Relaxed surfaces of LaBi2Cu3O3S3 (Pmmn)

Miller indices refer to the conventional cell with roughly a = 11.7 Å, b = 3.9 Å, c = 8.6 Å. A slab's termination, or an adsorbate's site, needn't be the most stable one. Unless it was free, the lattice is the bulk crystal's, which may come from another functional.

A (012) slab (16 Bi, 24 Cu, 8 La, 24 O and 24 S atoms), relaxed in r2SCAN:
96
Lattice="11.6357 0 0 0 11.6714 0 0 0 25.8661" pbc="T T F"
O 10.912 8.754 7.799
O 11.039 0.897 7.954
O 11.039 4.938 7.954
S 2.793 8.754 8.325
Cu 5.045 8.754 8.289
S 2.812 1.008 8.414
S 2.812 4.828 8.414
La 8.62 8.754 8.42
Cu 5.126 0.895 8.54
Cu 5.126 4.941 8.54
Bi 8.899 1.01 8.568
Bi 8.899 4.825 8.568
S 6.287 6.87 8.643
S 6.287 10.637 8.643
La 0.504 2.918 8.715
Bi 0.183 6.884 8.724
Bi 0.183 10.623 8.724
S 6.212 2.918 8.842
O 9.766 2.918 9.315
Cu 3.537 6.829 9.336
O 9.672 6.787 9.329
Cu 3.537 10.678 9.336
O 9.672 10.72 9.329
Cu 3.805 2.918 9.395
O 8.405 0.946 10.721
Cu 2.512 0.974 10.726
Cu 2.512 4.861 10.726
O 8.405 4.89 10.721
Cu 2.424 8.754 10.665
O 8.339 8.754 10.741
S 0.168 8.754 11.228
La 5.946 8.754 11.219
S 0.225 1.015 11.308
S 0.225 4.821 11.308
Bi 6.197 1.055 11.38
Bi 6.197 4.781 11.38
Bi 9.197 6.863 11.65
Bi 9.197 10.644 11.65
S 3.583 6.827 11.747
S 3.583 10.68 11.747
S 3.643 2.918 11.821
La 9.507 2.918 11.754
Cu 1.324 2.918 12.193
O 7.126 2.918 12.246
Cu 1.229 6.815 12.171
O 7.049 6.761 12.171
Cu 1.229 10.693 12.171
O 7.049 10.746 12.171
O 5.682 8.754 13.62
O 5.759 0.925 13.695
Cu 11.579 0.979 13.695
O 5.759 4.91 13.695
Cu 11.579 4.857 13.695
Cu 11.484 8.754 13.673
S 9.165 8.754 14.045
S 9.225 0.991 14.119
S 9.225 4.844 14.119
La 3.301 8.754 14.112
Bi 3.612 1.028 14.216
Bi 3.612 4.808 14.216
Bi 6.611 6.89 14.486
Bi 6.611 10.617 14.486
S 1.004 2.918 14.638
La 6.862 2.918 14.648
S 0.948 6.85 14.558
S 0.948 10.657 14.558
O 4.469 2.918 15.125
O 4.403 6.781 15.146
Cu 10.296 6.81 15.14
O 4.403 10.726 15.146
Cu 10.296 10.697 15.14
Cu 10.384 2.918 15.201
O 3.136 0.951 16.538
Cu 9.271 0.993 16.53
Cu 9.271 4.842 16.53
O 3.136 4.885 16.538
Cu 9.003 8.754 16.471
O 3.042 8.754 16.551
S 6.597 8.754 17.024
Bi 0.99 1.048 17.142
Bi 0.99 4.788 17.142
S 6.521 1.034 17.223
S 6.521 4.801 17.223
La 0.668 8.754 17.151
Cu 7.682 6.73 17.326
Bi 3.909 6.846 17.298
Bi 3.909 10.661 17.298
Cu 7.682 10.777 17.326
La 4.188 2.918 17.446
S 10.015 2.918 17.541
S 9.996 6.843 17.452
S 9.996 10.664 17.452
Cu 7.763 2.918 17.577
O 1.769 6.733 17.912
O 1.769 10.774 17.912
O 1.896 2.918 18.067

A (201) slab (12 Bi, 18 Cu, 6 La, 18 O and 18 S atoms), relaxed in r2SCAN:
72
Lattice="3.9011 0 0 0 20.8395 0 0 0 30.0686" pbc="T T F"
O 2.926 5.551 7.881
S 2.926 9.032 7.962
La 0.975 6.696 8.523
Bi 2.926 3.538 8.689
Cu 0.975 9.73 8.887
Cu 2.926 20.465 9.061
S 0.975 0.802 9.353
O 0.975 4.354 9.403
S 2.926 18.211 9.363
O 2.926 14.905 9.487
Bi 0.975 15.94 10.102
Cu 0.975 19.307 10.23
Cu 2.926 9.012 10.34
Bi 2.926 12.879 10.398
O 2.926 3.346 10.89
S 2.926 6.793 11.039
O 0.975 13.835 10.993
S 0.975 10.346 11.102
Bi 0.975 4.275 11.695
Cu 2.926 18.31 11.697
La 2.926 1.01 11.784
Cu 0.975 8.056 11.808
O 0.975 2.215 12.577
O 2.926 12.771 12.61
S 0.975 19.58 12.604
S 2.926 16.184 12.715
Cu 2.926 6.898 13.391
Bi 2.926 10.666 13.494
La 0.975 13.908 13.493
Cu 0.975 17.397 13.469
S 2.926 4.636 14.213
S 0.975 8.036 14.208
O 2.926 1.122 14.254
O 0.975 11.61 14.27
Bi 0.975 2.157 14.851
Cu 0.975 5.761 14.957
Cu 2.926 16.308 15.112
Bi 2.926 19.912 15.217
O 0.975 0.107 15.815
O 2.926 10.459 15.799
S 2.926 14.033 15.86
S 0.975 17.433 15.856
Cu 2.926 4.672 16.6
La 2.926 8.161 16.575
Bi 0.975 11.403 16.575
Cu 0.975 15.171 16.677
S 0.975 5.885 17.354
S 2.926 2.489 17.465
O 0.975 9.298 17.458
O 2.926 19.854 17.492
La 0.975 0.219 18.285
Cu 2.926 14.013 18.26
Cu 0.975 3.759 18.372
Bi 2.926 17.794 18.374
S 2.926 11.723 18.967
S 0.975 15.276 19.03
O 2.926 8.234 19.076
O 0.975 18.723 19.178
Bi 0.975 9.19 19.671
Cu 0.975 13.057 19.728
Cu 2.926 2.762 19.839
Bi 2.926 6.129 19.966
O 0.975 7.164 20.582
S 2.926 0.428 20.716
S 0.975 3.858 20.706
O 2.926 17.715 20.666
Cu 0.975 1.604 21.008
Cu 2.926 12.339 21.181
Bi 0.975 18.531 21.38
La 2.926 15.373 21.545
S 0.975 13.037 22.107
O 0.975 16.518 22.188

A (302) slab (16 Bi, 24 Cu, 8 La, 24 O and 24 S atoms), relaxed in r2SCAN with the first 48 atoms held:
96
Lattice="3.9011 0 0 0 34.8645 0 0 0 25.8418" pbc="T T F"
Cu 2.926 10.239 10.723
O 2.926 16.091 10.71
Cu 2.926 33.479 10.726
O 2.926 4.508 10.798
Cu 2.926 21.944 10.802
O 2.926 27.659 10.769
La 2.926 13.662 11.193
S 2.926 31.147 11.24
S 2.926 7.929 11.301
S 2.926 19.589 11.259
Bi 2.926 2.329 11.374
Bi 2.926 25.493 11.461
Bi 0.975 28.607 11.491
Bi 0.975 16.907 11.578
S 0.975 11.307 11.651
S 0.975 22.954 11.712
S 0.975 34.512 11.693
La 0.975 5.574 11.759
O 0.975 3.145 12.242
Cu 0.975 8.997 12.229
O 0.975 14.728 12.154
Cu 0.975 20.621 12.226
O 0.975 26.441 12.183
Cu 0.975 32.156 12.15
O 2.926 1.865 13.6
Cu 2.926 19.253 13.616
Cu 2.926 30.877 13.613
Cu 2.926 7.718 13.692
O 2.926 13.433 13.659
O 2.926 25.146 13.688
S 2.926 5.362 14.149
S 2.926 16.92 14.13
La 2.926 34.3 14.083
S 2.926 28.567 14.191
Bi 2.926 22.967 14.264
Bi 2.926 11.267 14.351
Bi 0.975 14.381 14.381
Bi 0.975 2.681 14.468
S 0.975 31.945 14.54
S 0.975 8.727 14.602
S 0.975 20.285 14.583
La 0.975 26.212 14.649
O 0.975 0.501 15.043
Cu 0.975 17.93 15.04
Cu 0.975 6.395 15.115
O 0.975 12.215 15.073
O 0.975 23.783 15.132
Cu 0.975 29.635 15.118
O 2.926 30.27 7.765
O 2.926 7.017 7.919
O 2.926 18.753 8.032
S 2.926 10.404 8.321
Cu 2.926 12.681 8.315
S 2.926 22.187 8.401
Cu 2.926 24.518 8.396
S 0.975 25.675 8.397
La 2.926 28.008 8.394
S 2.926 33.698 8.354
Cu 2.926 1.153 8.501
Bi 2.926 16.618 8.533
Bi 2.926 4.848 8.606
Bi 0.975 31.195 8.615
Bi 0.975 7.945 8.653
S 0.975 2.311 8.754
S 0.975 13.847 8.759
La 0.975 19.796 8.829
O 0.975 5.787 9.305
Cu 0.975 11.312 9.253
O 0.975 17.338 9.346
Cu 0.975 23.066 9.349
O 0.975 28.987 9.282
Cu 0.975 34.541 9.274
Cu 2.926 16.808 16.492
O 2.926 22.536 16.496
O 2.926 34.087 16.537
Cu 2.926 5.333 16.568
O 2.926 10.887 16.56
Cu 2.926 28.562 16.589
La 2.926 20.078 17.013
S 2.926 2.698 17.088
S 2.926 26.027 17.083
Bi 0.975 0.162 17.236
Bi 2.926 8.679 17.227
Bi 2.926 31.929 17.189
Cu 0.975 3.857 17.341
Bi 0.975 23.256 17.309
La 0.975 11.866 17.447
S 2.926 14.199 17.445
Cu 0.975 15.356 17.446
S 0.975 17.687 17.441
S 0.975 6.176 17.488
Cu 0.975 27.193 17.527
S 0.975 29.47 17.521
O 0.975 21.121 17.81
O 0.975 32.857 17.923
O 0.975 9.604 18.076

A (101) slab (8 Bi, 12 Cu, 4 La, 12 O and 12 S atoms), relaxed in r2SCAN with the first 20 atoms held:
48
Lattice="3.9011 0 0 0 14.5168 0 0 0 29.5468" pbc="T T F"
S 0.975 9.32 12.369
La 2.926 11.719 12.389
O 2.926 14.196 12.399
Cu 0.975 6.941 12.476
Bi 0.975 0.306 13.413
O 0.975 12.572 13.543
S 2.926 2.997 13.634
Cu 2.926 5.397 13.655
S 0.975 6.205 14.747
Cu 0.975 3.817 14.787
O 2.926 11.004 14.76
Bi 2.926 8.743 15.007
Bi 0.975 11.789 15.656
Cu 2.926 2.199 15.877
O 0.975 9.529 15.903
S 2.926 14.328 15.916
Cu 0.975 0.619 17.009
S 0.975 3.018 17.03
O 2.926 7.96 17.121
Bi 2.926 5.71 17.251
O 2.926 6.031 7.914
Bi 2.926 3.9 8.161
Bi 0.975 6.876 8.88
S 2.926 9.168 8.862
O 0.975 4.461 8.991
Cu 2.926 11.386 9.318
S 0.975 12.415 9.971
O 2.926 2.84 10.123
Cu 0.975 9.92 10.099
Bi 2.926 0.536 10.364
Cu 2.926 8.47 11.137
O 0.975 1.203 11.221
S 2.926 6.086 11.342
La 0.975 3.681 11.387
S 2.926 11.152 18.205
O 0.975 6.301 18.275
La 0.975 8.874 18.295
Cu 2.926 13.32 18.848
S 0.975 0.043 19.252
O 2.926 4.831 19.326
La 2.926 2.356 19.413
Bi 0.975 5.408 20.3
Cu 0.975 12.682 20.348
O 0.975 3.208 20.377
S 2.926 8.018 20.609
Cu 2.926 11.019 20.593
Cu 0.975 9.078 21.249
S 0.975 11.18 21.88
